Relaxed structures: P21/m HfS3(001) on Fd-3m Si(100)

5 cells of HfS3(001) on 6 of Si(100), with [120] along [01-3]; the film is strained by +1.1% and −4.3% in the plane and +1.7% along its normal. The learned potential PET-MAD placed the film on the substrate, for up to three pairs of terminations. DFT then relaxed up to 6 Å on each side of the interface, with the rest of the substrate held and the rest of the film rigid, and the same atoms of each slab alone.

The interface (12 H, 30 Hf, 90 S and 102 Si atoms), relaxed in r2SCAN+rVV10:
234
Lattice="3.8403 7.6806 0 -7.6806 7.6806 0 0 0 64" pbc="T T F"
H -1.918 5.5 7.52
H 1.923 5.5 7.52
H -5.758 9.34 7.52
H -1.918 9.34 7.52
H 1.923 9.34 7.52
H -1.918 13.18 7.52
H -1.926 3.691 8.67
H -5.766 7.531 8.67
H -1.926 7.531 8.67
H 1.915 7.531 8.67
H -5.766 11.371 8.67
H -1.926 11.371 8.67
Si -1.921 2.223 8.894
Si -5.761 6.063 8.894
Si -1.921 6.063 8.894
Si 1.92 6.063 8.894
Si -5.761 9.904 8.894
Si -1.921 9.904 8.894
Si -0.001 1.896 10.185
Si -3.842 5.736 10.185
Si -0.001 5.736 10.185
Si -3.842 9.576 10.185
Si -0.001 9.576 10.185
Si -3.842 13.416 10.185
Si 0 3.818 11.541
Si -3.84 7.658 11.541
Si 0 7.658 11.541
Si -3.84 11.499 11.541
Si 0 11.499 11.541
Si -3.84 15.339 11.541
Si -1.921 3.842 12.898
Si 1.92 3.842 12.898
Si -5.761 7.683 12.898
Si -1.921 7.683 12.898
Si 1.92 7.683 12.898
Si -1.921 11.523 12.898
Si -1.92 1.92 14.252
Si -5.76 5.76 14.252
Si -1.92 5.76 14.252
Si 1.92 5.76 14.252
Si -5.76 9.601 14.252
Si -1.92 9.601 14.252
Si 0 1.92 15.61
Si -3.84 5.76 15.61
Si 0 5.76 15.61
Si -3.84 9.601 15.61
Si 0 9.601 15.61
Si -3.84 13.441 15.61
Si 0 0 16.968
Si -3.84 3.84 16.968
Si 0 3.84 16.968
Si -3.84 7.681 16.968
Si 0 7.681 16.968
Si -3.84 11.521 16.968
Si -1.92 3.84 18.325
Si 1.92 3.84 18.325
Si -5.76 7.681 18.325
Si -1.92 7.681 18.325
Si 1.92 7.681 18.325
Si -1.92 11.521 18.325
Si -1.92 1.92 19.683
Si -5.76 5.76 19.683
Si -1.92 5.76 19.683
Si 1.92 5.76 19.683
Si -5.76 9.601 19.683
Si -1.92 9.601 19.683
Si 0 1.92 21.041
Si -3.84 5.76 21.041
Si 0 5.76 21.041
Si -3.84 9.601 21.041
Si 0 9.601 21.041
Si -3.84 13.441 21.041
Si 0 0 22.399
Si -3.84 3.84 22.399
Si 0 3.84 22.399
Si -3.84 7.681 22.399
Si 0 7.681 22.399
Si -3.84 11.521 22.399
Si -1.92 3.84 23.756
Si 1.92 3.84 23.756
Si -5.76 7.681 23.756
Si -1.92 7.681 23.756
Si 1.92 7.681 23.756
Si -1.92 11.521 23.756
Si -1.92 1.92 25.114
Si -5.76 5.76 25.114
Si -1.92 5.76 25.114
Si 1.92 5.76 25.114
Si -5.76 9.601 25.114
Si -1.92 9.601 25.114
Si -3.85 5.8 26.44
Si 0.011 1.999 26.489
Si 0.004 5.644 26.453
Si -3.848 9.58 26.483
Si 0.013 9.622 26.467
Si -3.854 13.437 26.501
Si 0.087 7.592 27.659
Si 0.009 0.068 27.778
Si -3.879 3.925 27.798
Si -3.812 7.658 27.863
Si -3.915 11.481 27.868
Si -0.025 3.847 28.037
Si -1.758 7.588 29.029
Si 1.912 7.659 29.116
Si -1.96 11.502 29.149
Si -5.773 7.677 29.172
Si -2.091 3.849 29.309
Si -5.714 11.567 29.441
Si -1.27 9.526 30.205
Si 1.199 9.491 30.393
Si -2.499 13.434 30.38
Si 2.735 5.916 30.487
Si -1.494 5.78 30.562
Si -6.101 9.513 30.607
S -0.428 1.978 31.331
S -2.63 9.142 31.909
S -5.03 5.815 32.306
S -1.871 7.267 32.288
S -0.511 4.981 32.389
S -0.15 11.57 32.38
S 2.446 6.54 32.544
S -5.773 8.674 32.607
S 0.936 9.219 32.582
S -3.922 11.518 32.591
Hf -0.51 0.969 33.709
Hf 0.277 7.065 33.822
Hf -2.737 5.519 34.001
Hf -1.991 11.782 34.095
Hf -5.005 10.277 34.363
S -1.604 3.249 34.838
S 1.444 4.748 34.884
S -3.888 7.856 34.889
S -0.9 9.411 34.877
S -3.142 14.015 34.888
S 1.83 7.843 35.715
S -1.183 6.317 35.817
S -4.235 4.815 35.925
S -6.758 9.334 35.863
S -3.425 10.959 36.068
Hf -0.072 4.003 36.772
Hf -5.448 7.075 36.772
Hf -2.376 8.612 36.772
Hf 0.696 10.148 36.772
Hf -4.68 13.22 36.772
S -1.142 2.318 38.381
S -2.079 4.173 38.362
S 0.993 5.709 38.362
S -3.446 6.926 38.381
S -0.374 8.462 38.381
S -4.383 8.781 38.362
S -1.311 10.317 38.362
S -5.75 11.534 38.381
S -2.678 13.071 38.381
S -3.615 14.926 38.362
S -0.225 4.307 41.485
S -4.228 4.629 41.469
S 2.848 5.843 41.485
S -1.156 6.165 41.469
S -5.601 7.379 41.485
S 1.916 7.701 41.469
S -2.529 8.915 41.485
S -6.532 9.237 41.469
S 0.543 10.451 41.485
S -3.46 10.773 41.469
Hf -2.231 4.477 43.078
Hf 0.841 6.013 43.078
Hf -4.535 9.085 43.078
Hf -1.463 10.621 43.078
Hf -3.767 15.229 43.078
S -1.076 2.171 43.949
S -3.38 6.779 43.949
S -0.308 8.316 43.949
S -5.685 11.388 43.949
S -2.612 12.924 43.949
S -0.694 5.242 44.967
S 2.378 6.778 44.967
S -6.07 8.314 44.967
S -2.998 9.851 44.967
S 0.074 11.387 44.967
Hf 0.461 2.937 45.838
Hf -4.915 6.01 45.838
Hf -1.843 7.546 45.838
Hf 1.229 9.082 45.838
Hf -4.147 12.154 45.838
S -0.609 1.252 47.447
S -1.546 3.107 47.428
S 1.526 4.643 47.428
S -2.913 5.86 47.447
S 0.159 7.396 47.447
S -3.85 7.715 47.428
S -0.778 9.252 47.428
S -5.218 10.469 47.447
S -2.145 12.005 47.447
S -3.082 13.86 47.428
S -0.623 5.099 50.535
S 2.449 6.635 50.535
S -6 8.171 50.535
S -2.927 9.708 50.535
S 0.145 11.244 50.535
S 0.308 3.241 50.552
S -5.068 6.313 50.552
S -1.996 7.849 50.552
S 1.076 9.385 50.552
S -4.3 12.457 50.552
Hf -1.698 3.411 52.144
Hf 1.374 4.947 52.144
Hf -4.003 8.019 52.144
Hf -0.93 9.555 52.144
Hf -3.234 14.164 52.144
S -0.546 1.104 53.007
S -2.85 5.712 53.007
S 0.222 7.248 53.007
S -5.155 10.321 53.007
S -2.082 11.857 53.007
S -0.163 4.178 54.025
S -5.539 7.25 54.025
S -2.467 8.786 54.025
S 0.605 10.322 54.025
S -4.771 13.395 54.025
Hf -4.387 4.946 54.892
Hf -1.314 6.482 54.892
Hf 1.758 8.018 54.892
Hf -6.691 9.554 54.892
Hf -3.619 11.09 54.892
S -0.08 0.179 56.496
S -1.015 2.039 56.486
S -2.385 4.787 56.496
S 0.688 6.323 56.496
S -3.319 6.647 56.486
S -0.247 8.183 56.486
S -4.689 9.396 56.496
S -1.616 10.932 56.496
S -5.623 11.256 56.486
S -2.551 12.792 56.486

The strained slab of P21/m HfS3(001) alone (30 Hf and 90 S atoms), relaxed in r2SCAN+rVV10:
120
Lattice="3.8403 7.6806 0 -7.6806 7.6806 0 0 0 38.4" pbc="T T F"
S 0.602 2.635 7.159
S -3.842 3.842 7.157
S -0.77 5.379 7.157
S -4.774 5.708 7.159
S 2.302 6.915 7.157
S -1.702 7.244 7.159
S -6.147 8.451 7.157
S 1.37 8.78 7.159
S -3.074 9.987 7.157
S -4.006 11.852 7.159
Hf -0.468 0.934 8.754
Hf -2.772 5.542 8.755
Hf 0.301 7.078 8.754
Hf -5.076 10.151 8.755
Hf -2.004 11.687 8.755
S -1.619 3.238 9.625
S 1.453 4.774 9.625
S -3.924 7.846 9.625
S -0.851 9.382 9.625
S -3.155 13.99 9.625
S -4.308 4.774 10.645
S -1.236 6.31 10.645
S 1.837 7.847 10.645
S -6.612 9.383 10.645
S -3.54 10.919 10.645
Hf -0.083 4.005 11.514
Hf -5.46 7.077 11.514
Hf -2.388 8.613 11.514
Hf 0.685 10.149 11.514
Hf -4.692 13.221 11.514
S -1.154 2.319 13.123
S 1.918 3.855 13.123
S -2.091 4.174 13.104
S 0.982 5.71 13.104
S -3.458 6.928 13.123
S -0.386 8.464 13.123
S -4.395 8.783 13.104
S -1.323 10.319 13.104
S -2.69 13.072 13.123
S -3.627 14.927 13.104
S -0.236 4.308 16.227
S -4.24 4.63 16.211
S 2.836 5.844 16.227
S -1.168 6.167 16.211
S -5.613 7.38 16.227
S 1.905 7.703 16.211
S -2.541 8.916 16.227
S -6.544 9.239 16.211
S 0.532 10.453 16.227
S -3.472 10.775 16.211
Hf -2.243 4.478 17.82
Hf 0.829 6.014 17.82
Hf -4.547 9.086 17.82
Hf -1.475 10.623 17.82
Hf -3.779 15.231 17.82
S -1.088 2.173 18.691
S -3.392 6.781 18.691
S -0.32 8.317 18.691
S -5.696 11.389 18.691
S -2.624 12.925 18.691
S -0.705 5.244 19.709
S 2.367 6.78 19.709
S -6.082 8.316 19.709
S -3.01 9.852 19.709
S 0.063 11.388 19.709
Hf 0.449 2.939 20.58
Hf -4.927 6.011 20.58
Hf -1.855 7.547 20.58
Hf 1.218 9.083 20.58
Hf -4.159 12.155 20.58
S -0.621 1.253 22.189
S -1.558 3.109 22.17
S 1.514 4.645 22.17
S -2.925 5.862 22.189
S 0.147 7.398 22.189
S -3.862 7.717 22.17
S -0.79 9.253 22.17
S -5.229 10.47 22.189
S -2.157 12.006 22.189
S -3.094 13.861 22.17
S 0.297 3.242 25.294
S -0.635 5.101 25.277
S -5.08 6.315 25.294
S 2.437 6.637 25.277
S -2.008 7.851 25.294
S -6.011 8.173 25.277
S 1.065 9.387 25.294
S -2.939 9.709 25.277
S 0.133 11.245 25.277
S -4.312 12.459 25.294
Hf -1.71 3.412 26.886
Hf 1.362 4.948 26.886
Hf -4.014 8.021 26.886
Hf -0.942 9.557 26.886
Hf -3.246 14.165 26.886
S -0.558 1.105 27.749
S -2.862 5.714 27.749
S 0.21 7.25 27.749
S -5.166 10.322 27.749
S -2.094 11.858 27.749
S -0.175 4.179 28.767
S -5.551 7.252 28.767
S -2.479 8.788 28.767
S 0.593 10.324 28.767
S -4.783 13.396 28.767
Hf -4.398 4.947 29.633
Hf -1.326 6.484 29.633
Hf 1.746 8.02 29.633
Hf -6.702 9.556 29.633
Hf -3.63 11.092 29.633
S -0.092 0.18 31.238
S -1.027 2.04 31.228
S -2.396 4.789 31.238
S 0.676 6.325 31.238
S -3.331 6.649 31.228
S -0.259 8.185 31.228
S -4.7 9.397 31.238
S -1.628 10.933 31.238
S -5.635 11.257 31.228
S -2.563 12.793 31.228
